Relaxed structures: P-6m2 NbN(10-10) on Fm-3m MgSe(100)

9 cells of NbN(10-10) on 5 of MgSe(100), with [1-210] along [01-3]; the film is strained by +0.0% and −2.5% in the plane and +0.8% along its normal. The learned potential PET-MAD placed the film on the substrate, for up to three pairs of terminations. DFT then relaxed up to 6 Å on each side of the interface, with the rest of the substrate held and the rest of the film rigid, and the same atoms of each slab alone.

The interface (35 Mg, 45 N, 45 Nb and 35 Se atoms), relaxed in r2SCAN+rVV10:
160
Lattice="3.8544 7.7089 0 -7.7089 3.8544 0 0 0 43.2" pbc="T T F"
Se -1.921 1.92 6.515
Se -5.775 5.774 6.515
Se -1.921 5.774 6.515
Se 1.933 5.774 6.515
Se -1.921 9.629 6.515
Mg -3.849 3.851 6.728
Mg 0.005 3.851 6.728
Mg -3.849 7.705 6.728
Mg 0.005 7.705 6.728
Mg -3.849 11.56 6.728
Mg -1.926 1.928 9.252
Mg -5.781 5.783 9.252
Mg -1.926 5.783 9.252
Mg 1.928 5.783 9.252
Mg -1.926 9.637 9.252
Se -3.856 3.852 9.359
Se -0.002 3.852 9.359
Se -3.856 7.706 9.359
Se -0.002 7.706 9.359
Se 3.853 7.706 9.359
Mg 0 0 12.046
Se -1.927 1.927 12.046
Mg -3.854 3.854 12.046
Mg 0 3.854 12.046
Se -5.782 5.782 12.046
Se -1.927 5.782 12.046
Se 1.927 5.782 12.046
Mg -3.854 7.709 12.046
Mg 0 7.709 12.046
Se -1.927 9.636 12.046
Se 0 0 14.772
Mg -1.927 1.927 14.772
Se -3.854 3.854 14.772
Se 0 3.854 14.772
Mg -5.782 5.782 14.772
Mg -1.927 5.782 14.772
Mg 1.927 5.782 14.772
Se -3.854 7.709 14.772
Se 0 7.709 14.772
Mg -1.927 9.636 14.772
Mg 0 0 17.497
Se -1.927 1.927 17.497
Mg -3.854 3.854 17.497
Mg 0 3.854 17.497
Se -5.782 5.782 17.497
Se -1.927 5.782 17.497
Se 1.927 5.782 17.497
Mg -3.854 7.709 17.497
Mg 0 7.709 17.497
Se -1.927 9.636 17.497
Se -0.015 7.704 20.14
Se 0.021 3.866 20.167
Mg -5.774 5.753 20.227
Mg -1.935 5.757 20.244
Mg 1.947 5.808 20.245
Se -3.852 7.704 20.181
Mg -1.945 9.665 20.24
Se -0.012 0.013 20.254
Mg -1.926 1.933 20.252
Se -3.846 3.846 20.253
Mg 0.041 7.725 22.719
Mg -0.047 3.829 22.781
Mg -3.87 7.732 22.814
Se -1.941 1.93 22.941
Se -5.769 5.808 22.892
Se -1.928 9.586 22.91
Se -1.864 5.787 22.966
Se 1.897 5.801 22.966
Mg -3.811 3.956 23.095
Mg -3.818 11.461 23.133
N -3.684 4.491 25.697
N -3.655 10.999 25.686
N -1.039 3.254 25.802
N 0.191 5.817 25.843
N -2.381 7.131 25.829
N -4.914 8.338 25.799
N 1.458 8.365 25.838
N -6.239 5.818 25.88
N -1.057 9.658 25.862
Nb -0.443 1.323 26.438
Nb -3.011 2.592 26.419
Nb -5.582 3.885 26.436
Nb -1.719 5.171 26.377
Nb -4.3 6.457 26.43
Nb 2.118 6.455 26.382
Nb -3.003 9.019 26.407
Nb 0.847 3.885 26.467
Nb -0.443 7.74 26.482
N -1.725 1.96 28.188
N -4.293 3.248 28.185
N -6.867 4.52 28.189
N -0.441 4.527 28.193
N -3.013 5.804 28.166
N -5.578 7.098 28.206
N 0.843 7.095 28.201
N -1.726 8.382 28.207
N -4.293 9.672 28.158
Nb -2.367 3.887 29.038
Nb -4.937 5.168 29.048
Nb 1.49 5.174 29.047
Nb -1.087 6.449 29.05
Nb -3.652 7.74 29.042
Nb 2.77 7.736 29.041
Nb -2.369 10.308 29.045
Nb 0.201 2.6 29.055
Nb 0.204 9.027 29.055
N -1.082 3.243 30.767
N -3.652 4.528 30.767
N -6.222 5.812 30.767
N 0.203 5.812 30.767
N -2.367 7.097 30.767
N -4.937 8.382 30.767
N 1.487 8.382 30.767
N -1.082 9.667 30.767
N -3.652 10.952 30.767
Nb -0.441 1.315 31.632
Nb -3.011 2.599 31.632
Nb -5.581 3.884 31.632
Nb 0.843 3.884 31.632
Nb -1.726 5.169 31.632
Nb -4.296 6.454 31.632
Nb 2.128 6.454 31.632
Nb -0.442 7.739 31.632
Nb -3.011 9.023 31.632
N -1.728 1.956 33.342
N -4.297 3.241 33.342
N -6.867 4.526 33.342
N -0.443 4.526 33.342
N -3.013 5.811 33.342
N -5.582 7.096 33.342
N 0.842 7.096 33.342
N -1.728 8.381 33.342
N -4.297 9.665 33.342
Nb 0.2 2.598 34.214
Nb -2.37 3.883 34.214
Nb -4.939 5.168 34.214
Nb 1.485 5.168 34.214
Nb -1.085 6.453 34.214
Nb -3.655 7.738 34.214
Nb 2.769 7.738 34.214
Nb 0.2 9.022 34.214
Nb -2.37 10.307 34.214
N -1.085 3.241 35.895
N -3.655 4.526 35.895
N -6.225 5.811 35.895
N 0.2 5.811 35.895
N -2.37 7.095 35.895
N -4.94 8.38 35.895
N 1.484 8.38 35.895
N -1.085 9.665 35.895
N -3.655 10.95 35.895
Nb -0.443 1.315 36.778
Nb -3.012 2.6 36.778
Nb -5.582 3.885 36.778
Nb 0.842 3.885 36.778
Nb -1.728 5.17 36.778
Nb -4.297 6.455 36.778
Nb 2.127 6.455 36.778
Nb -0.443 7.739 36.778
Nb -3.012 9.024 36.778

The strained slab of P-6m2 NbN(10-10) alone (45 N and 45 Nb atoms), relaxed in r2SCAN+rVV10:
90
Lattice="3.8544 7.7089 0 -7.7089 3.8544 0 0 0 24" pbc="T T F"
N -1.077 3.243 6.506
N -3.646 4.528 6.506
N -6.216 5.813 6.506
N 0.208 5.813 6.506
N -2.361 7.098 6.506
N -4.931 8.382 6.506
N 1.493 8.382 6.506
N -1.077 9.667 6.506
N -3.646 10.952 6.506
Nb -0.435 1.317 7.129
Nb -3.004 2.601 7.129
Nb -5.574 3.886 7.129
Nb 0.85 3.886 7.129
Nb -1.72 5.171 7.129
Nb -4.289 6.456 7.129
Nb 2.135 6.456 7.129
Nb -0.435 7.741 7.129
Nb -3.004 9.025 7.129
N -1.719 1.958 8.896
N -4.289 3.243 8.896
N -6.858 4.528 8.896
N -0.434 4.528 8.896
N -3.004 5.813 8.896
N -5.573 7.098 8.896
N 0.851 7.098 8.896
N -1.719 8.382 8.896
N -4.289 9.667 8.896
Nb 0.208 2.601 9.755
Nb -2.361 3.885 9.755
Nb -4.931 5.17 9.755
Nb 1.493 5.17 9.755
Nb -1.077 6.455 9.755
Nb -3.646 7.74 9.755
Nb 2.778 7.74 9.755
Nb 0.208 9.025 9.755
Nb -2.361 10.309 9.755
N -1.075 3.245 11.477
N -3.645 4.529 11.477
N -6.214 5.814 11.477
N 0.21 5.814 11.477
N -2.36 7.099 11.477
N -4.93 8.384 11.477
N 1.495 8.384 11.477
N -1.075 9.669 11.477
N -3.645 10.953 11.477
Nb -0.434 1.316 12.342
Nb -3.004 2.601 12.342
Nb -5.574 3.886 12.342
Nb 0.851 3.886 12.342
Nb -1.719 5.171 12.342
Nb -4.289 6.456 12.342
Nb 2.135 6.456 12.342
Nb -0.434 7.74 12.342
Nb -3.004 9.025 12.342
N -1.72 1.958 14.052
N -4.29 3.243 14.052
N -6.86 4.528 14.052
N -0.436 4.528 14.052
N -3.005 5.813 14.052
N -5.575 7.098 14.052
N 0.849 7.098 14.052
N -1.721 8.382 14.052
N -4.29 9.667 14.052
Nb 0.207 2.6 14.924
Nb -2.363 3.885 14.924
Nb -4.932 5.17 14.924
Nb 1.492 5.17 14.924
Nb -1.078 6.455 14.924
Nb -3.647 7.739 14.924
Nb 2.777 7.739 14.924
Nb 0.207 9.024 14.924
Nb -2.362 10.309 14.924
N -1.078 3.243 16.605
N -3.648 4.528 16.605
N -6.217 5.812 16.605
N 0.207 5.812 16.605
N -2.363 7.097 16.605
N -4.933 8.382 16.605
N 1.492 8.382 16.605
N -1.078 9.667 16.605
N -3.648 10.952 16.605
Nb -0.436 1.317 17.488
Nb -3.005 2.602 17.488
Nb -5.575 3.887 17.488
Nb 0.849 3.887 17.488
Nb -1.72 5.172 17.488
Nb -4.29 6.456 17.488
Nb 2.134 6.456 17.488
Nb -0.436 7.741 17.488
Nb -3.005 9.026 17.488
